Relaxed structures from a DFT study of CH2F2 adsorbed on Ir(211)

They can include metastable forms and reference structures, such as a clean host or a free molecule. Learned potentials proposed many of the starting structures, and made any amorphous part.

A slab (CF2H2Ir72), relaxed in rev-vdW-DF2 with the first 36 atoms held:
77
Lattice="10.5678 0 0 -2.1136 10.3543 0 0 0 25" pbc="T T F"
Ir 9.511 0.863 6
Ir 7.397 2.589 6
Ir 5.284 4.314 6
Ir 3.17 6.04 6
Ir 1.057 7.766 6
Ir -1.057 9.492 6
Ir 3.523 0 6.788
Ir 1.409 1.726 6.788
Ir -0.705 3.451 6.788
Ir 7.75 5.177 6.788
Ir 5.636 6.903 6.788
Ir 3.523 8.629 6.788
Ir 5.988 0.863 7.575
Ir 3.875 2.589 7.575
Ir 1.761 4.314 7.575
Ir -0.352 6.04 7.575
Ir 8.102 7.766 7.575
Ir 5.988 9.492 7.575
Ir 0 0 8.363
Ir 8.454 1.726 8.363
Ir 6.341 3.451 8.363
Ir 4.227 5.177 8.363
Ir 2.114 6.903 8.363
Ir 0 8.629 8.363
Ir 2.466 0.863 9.151
Ir 0.352 2.589 9.151
Ir 8.806 4.314 9.151
Ir 6.693 6.04 9.151
Ir 4.579 7.766 9.151
Ir 2.466 9.492 9.151
Ir 7.045 0 9.938
Ir 4.932 1.726 9.938
Ir 2.818 3.451 9.938
Ir 0.705 5.177 9.938
Ir -1.409 6.903 9.938
Ir 7.045 8.629 9.938
Ir 9.496 0.845 10.719
Ir 7.383 2.57 10.719
Ir 5.269 4.296 10.719
Ir 3.155 6.022 10.719
Ir 1.042 7.748 10.719
Ir -1.071 9.473 10.72
Ir 1.386 1.699 11.453
Ir 9.841 3.425 11.453
Ir 7.727 5.15 11.454
Ir 5.614 6.876 11.454
Ir 3.501 8.601 11.453
Ir 1.387 10.327 11.453
Ir 5.989 0.871 12.258
Ir 3.879 2.593 12.261
Ir 1.769 4.316 12.257
Ir -0.348 6.046 12.252
Ir 8.106 7.771 12.253
Ir 5.993 9.497 12.252
Ir 6.34 3.452 13.148
Ir 4.228 5.176 13.148
Ir 8.452 1.724 13.15
Ir 2.112 6.901 13.15
Ir -0.002 8.627 13.151
Ir 8.453 10.352 13.151
Ir 2.453 0.848 13.775
Ir 0.336 2.574 13.775
Ir 8.794 4.3 13.775
Ir 6.682 6.027 13.776
Ir 4.568 7.75 13.775
Ir 2.454 9.473 13.775
Ir 4.882 1.648 14.5
Ir 2.751 3.387 14.5
Ir 0.639 5.105 14.497
Ir 9.098 6.827 14.499
Ir 6.984 8.554 14.498
Ir 4.875 10.275 14.497
H 2.454 0.827 16.908
F 4.34 1.384 17.367
F 2.61 2.782 17.39
C 2.989 1.478 17.617
H 2.815 1.244 18.676

A slab (CF2H2Ir72), relaxed in rev-vdW-DF2 with the first 36 atoms held:
77
Lattice="10.5678 0 0 -2.1136 10.3543 0 0 0 25" pbc="T T F"
Ir 9.511 0.863 6
Ir 7.397 2.589 6
Ir 5.284 4.314 6
Ir 3.17 6.04 6
Ir 1.057 7.766 6
Ir -1.057 9.492 6
Ir 3.523 0 6.788
Ir 1.409 1.726 6.788
Ir -0.705 3.451 6.788
Ir 7.75 5.177 6.788
Ir 5.636 6.903 6.788
Ir 3.523 8.629 6.788
Ir 5.988 0.863 7.575
Ir 3.875 2.589 7.575
Ir 1.761 4.314 7.575
Ir -0.352 6.04 7.575
Ir 8.102 7.766 7.575
Ir 5.988 9.492 7.575
Ir 0 0 8.363
Ir 8.454 1.726 8.363
Ir 6.341 3.451 8.363
Ir 4.227 5.177 8.363
Ir 2.114 6.903 8.363
Ir 0 8.629 8.363
Ir 2.466 0.863 9.151
Ir 0.352 2.589 9.151
Ir 8.806 4.314 9.151
Ir 6.693 6.04 9.151
Ir 4.579 7.766 9.151
Ir 2.466 9.492 9.151
Ir 7.045 0 9.938
Ir 4.932 1.726 9.938
Ir 2.818 3.451 9.938
Ir 0.705 5.177 9.938
Ir -1.409 6.903 9.938
Ir 7.045 8.629 9.938
Ir 9.496 0.845 10.719
Ir 7.383 2.571 10.719
Ir 5.269 4.296 10.719
Ir 3.156 6.021 10.718
Ir 1.042 7.747 10.718
Ir -1.073 9.474 10.718
Ir 1.388 1.699 11.454
Ir 9.841 3.424 11.454
Ir 7.728 5.15 11.454
Ir 5.614 6.877 11.454
Ir 3.5 8.601 11.454
Ir 1.387 10.327 11.454
Ir 5.994 0.869 12.253
Ir 3.88 2.594 12.253
Ir 1.763 4.322 12.257
Ir -0.348 6.045 12.257
Ir 8.109 7.769 12.257
Ir 5.993 9.498 12.253
Ir 2.113 6.902 13.144
Ir -0.001 8.628 13.145
Ir 10.567 -0.001 13.151
Ir 8.453 1.725 13.151
Ir 6.34 3.45 13.151
Ir 4.227 5.176 13.151
Ir 2.455 0.848 13.777
Ir 0.341 2.572 13.775
Ir 8.797 4.302 13.777
Ir 6.679 6.026 13.775
Ir 4.567 7.752 13.777
Ir 2.455 9.478 13.778
Ir 4.871 1.651 14.499
Ir 2.76 3.373 14.498
Ir 0.654 5.102 14.503
Ir 9.095 6.838 14.502
Ir 6.98 8.556 14.498
Ir 4.871 10.28 14.499
H 1.44 8.194 16.277
F 1.364 6.363 17.131
F -0.341 7.792 17.142
C 1.032 7.699 17.173
H 1.387 8.115 18.127

A slab (CF2H2Ir72), relaxed in rev-vdW-DF2 with the first 36 atoms held:
77
Lattice="10.5678 0 0 -2.1136 10.3543 0 0 0 25" pbc="T T F"
Ir 9.511 0.863 6
Ir 7.397 2.589 6
Ir 5.284 4.314 6
Ir 3.17 6.04 6
Ir 1.057 7.766 6
Ir -1.057 9.492 6
Ir 3.523 0 6.788
Ir 1.409 1.726 6.788
Ir -0.705 3.451 6.788
Ir 7.75 5.177 6.788
Ir 5.636 6.903 6.788
Ir 3.523 8.629 6.788
Ir 5.988 0.863 7.575
Ir 3.875 2.589 7.575
Ir 1.761 4.314 7.575
Ir -0.352 6.04 7.575
Ir 8.102 7.766 7.575
Ir 5.988 9.492 7.575
Ir 0 0 8.363
Ir 8.454 1.726 8.363
Ir 6.341 3.451 8.363
Ir 4.227 5.177 8.363
Ir 2.114 6.903 8.363
Ir 0 8.629 8.363
Ir 2.466 0.863 9.151
Ir 0.352 2.589 9.151
Ir 8.806 4.314 9.151
Ir 6.693 6.04 9.151
Ir 4.579 7.766 9.151
Ir 2.466 9.492 9.151
Ir 7.045 0 9.938
Ir 4.932 1.726 9.938
Ir 2.818 3.451 9.938
Ir 0.705 5.177 9.938
Ir -1.409 6.903 9.938
Ir 7.045 8.629 9.938
Ir 9.496 0.845 10.719
Ir 7.383 2.571 10.719
Ir 5.269 4.296 10.719
Ir 3.156 6.021 10.718
Ir 1.042 7.747 10.718
Ir -1.073 9.474 10.718
Ir 1.388 1.699 11.454
Ir 9.841 3.424 11.454
Ir 7.728 5.15 11.454
Ir 5.614 6.876 11.454
Ir 3.5 8.601 11.454
Ir 1.387 10.327 11.454
Ir 5.994 0.869 12.253
Ir 3.88 2.594 12.253
Ir 1.763 4.321 12.257
Ir -0.349 6.045 12.257
Ir 8.109 7.768 12.257
Ir 5.993 9.498 12.253
Ir 2.113 6.902 13.145
Ir -0.001 8.628 13.144
Ir 10.567 -0.001 13.151
Ir 8.453 1.725 13.151
Ir 6.34 3.45 13.151
Ir 4.226 5.176 13.151
Ir 2.454 0.847 13.777
Ir 0.341 2.572 13.775
Ir 8.797 4.302 13.777
Ir 6.679 6.025 13.775
Ir 4.566 7.751 13.777
Ir 2.455 9.478 13.778
Ir 4.87 1.651 14.499
Ir 2.76 3.373 14.498
Ir 0.654 5.101 14.502
Ir 9.095 6.838 14.502
Ir 6.98 8.556 14.498
Ir 4.871 10.279 14.499
H 1.407 8.213 16.295
F 1.349 6.377 17.139
F -0.38 7.777 17.133
C 0.994 7.707 17.183
H 1.329 8.124 18.143

A slab (CF2H2Ir72), relaxed in rev-vdW-DF2 with the first 36 atoms held:
77
Lattice="10.5678 0 0 -2.1136 10.3543 0 0 0 25" pbc="T T F"
Ir 9.511 0.863 6
Ir 7.397 2.589 6
Ir 5.284 4.314 6
Ir 3.17 6.04 6
Ir 1.057 7.766 6
Ir -1.057 9.492 6
Ir 3.523 0 6.788
Ir 1.409 1.726 6.788
Ir -0.705 3.451 6.788
Ir 7.75 5.177 6.788
Ir 5.636 6.903 6.788
Ir 3.523 8.629 6.788
Ir 5.988 0.863 7.575
Ir 3.875 2.589 7.575
Ir 1.761 4.314 7.575
Ir -0.352 6.04 7.575
Ir 8.102 7.766 7.575
Ir 5.988 9.492 7.575
Ir 0 0 8.363
Ir 8.454 1.726 8.363
Ir 6.341 3.451 8.363
Ir 4.227 5.177 8.363
Ir 2.114 6.903 8.363
Ir 0 8.629 8.363
Ir 2.466 0.863 9.151
Ir 0.352 2.589 9.151
Ir 8.806 4.314 9.151
Ir 6.693 6.04 9.151
Ir 4.579 7.766 9.151
Ir 2.466 9.492 9.151
Ir 7.045 0 9.938
Ir 4.932 1.726 9.938
Ir 2.818 3.451 9.938
Ir 0.705 5.177 9.938
Ir -1.409 6.903 9.938
Ir 7.045 8.629 9.938
Ir 9.496 0.845 10.719
Ir 7.383 2.57 10.719
Ir 5.269 4.297 10.719
Ir 3.156 6.022 10.719
Ir 1.042 7.746 10.718
Ir -1.073 9.473 10.718
Ir 1.387 1.699 11.453
Ir 9.842 3.425 11.454
Ir 7.727 5.149 11.454
Ir 5.614 6.877 11.454
Ir 3.501 8.601 11.453
Ir 1.387 10.327 11.454
Ir 5.992 0.87 12.253
Ir 3.881 2.594 12.253
Ir 1.766 4.321 12.253
Ir -0.354 6.048 12.261
Ir 8.11 7.765 12.261
Ir 5.994 9.497 12.253
Ir 8.453 1.726 13.15
Ir 4.228 5.176 13.15
Ir 0.001 8.63 13.138
Ir 6.339 3.449 13.151
Ir 2.111 6.901 13.154
Ir 8.453 10.352 13.154
Ir 2.455 0.85 13.776
Ir 0.341 2.57 13.775
Ir 8.795 4.3 13.776
Ir 6.681 6.026 13.776
Ir 4.563 7.751 13.775
Ir 2.455 9.478 13.776
Ir 4.87 1.651 14.5
Ir 2.757 3.377 14.498
Ir 0.651 5.092 14.495
Ir 9.11 6.844 14.509
Ir 6.973 8.559 14.495
Ir 4.871 10.279 14.498
H 0.956 8.342 16.64
H -0.477 9.504 16.617
F -0.876 7.554 17.004
C 0.003 8.64 17.102
F 0.185 8.89 18.424

A slab (CF2H2Ir72), relaxed in rev-vdW-DF2 with the first 36 atoms held:
77
Lattice="10.5678 0 0 -2.1136 10.3543 0 0 0 25" pbc="T T F"
Ir 9.511 0.863 6
Ir 7.397 2.589 6
Ir 5.284 4.314 6
Ir 3.17 6.04 6
Ir 1.057 7.766 6
Ir -1.057 9.492 6
Ir 3.523 0 6.788
Ir 1.409 1.726 6.788
Ir -0.705 3.451 6.788
Ir 7.75 5.177 6.788
Ir 5.636 6.903 6.788
Ir 3.523 8.629 6.788
Ir 5.988 0.863 7.575
Ir 3.875 2.589 7.575
Ir 1.761 4.314 7.575
Ir -0.352 6.04 7.575
Ir 8.102 7.766 7.575
Ir 5.988 9.492 7.575
Ir 0 0 8.363
Ir 8.454 1.726 8.363
Ir 6.341 3.451 8.363
Ir 4.227 5.177 8.363
Ir 2.114 6.903 8.363
Ir 0 8.629 8.363
Ir 2.466 0.863 9.151
Ir 0.352 2.589 9.151
Ir 8.806 4.314 9.151
Ir 6.693 6.04 9.151
Ir 4.579 7.766 9.151
Ir 2.466 9.492 9.151
Ir 7.045 0 9.938
Ir 4.932 1.726 9.938
Ir 2.818 3.451 9.938
Ir 0.705 5.177 9.938
Ir -1.409 6.903 9.938
Ir 7.045 8.629 9.938
Ir 9.495 0.844 10.719
Ir 7.383 2.571 10.719
Ir 5.269 4.296 10.719
Ir 3.156 6.022 10.719
Ir 1.042 7.748 10.719
Ir -1.072 9.472 10.719
Ir 1.387 1.699 11.454
Ir 9.842 3.424 11.453
Ir 7.729 5.15 11.451
Ir 5.614 6.875 11.455
Ir 3.5 8.602 11.451
Ir 1.387 10.328 11.453
Ir 5.994 0.868 12.252
Ir 3.879 2.594 12.253
Ir 1.766 4.319 12.253
Ir -0.348 6.046 12.251
Ir 8.1 7.775 12.264
Ir 5.998 9.491 12.264
Ir 0.002 0.003 13.145
Ir 8.454 1.723 13.15
Ir 6.339 3.45 13.15
Ir 4.226 5.175 13.152
Ir 2.112 6.901 13.15
Ir -0.003 8.627 13.15
Ir 2.455 0.849 13.776
Ir 0.341 2.575 13.776
Ir 8.794 4.296 13.775
Ir 6.684 6.019 13.774
Ir 4.561 7.753 13.775
Ir 2.451 9.476 13.775
Ir 4.871 1.651 14.498
Ir 2.757 3.376 14.499
Ir 0.643 5.103 14.498
Ir 9.109 6.818 14.496
Ir 6.988 8.559 14.507
Ir 4.859 10.288 14.496
H 6.39 6.255 17.102
H 4.921 7.371 17.09
F 6.747 8.249 17.112
C 5.928 7.176 17.487
F 5.898 7.15 18.843
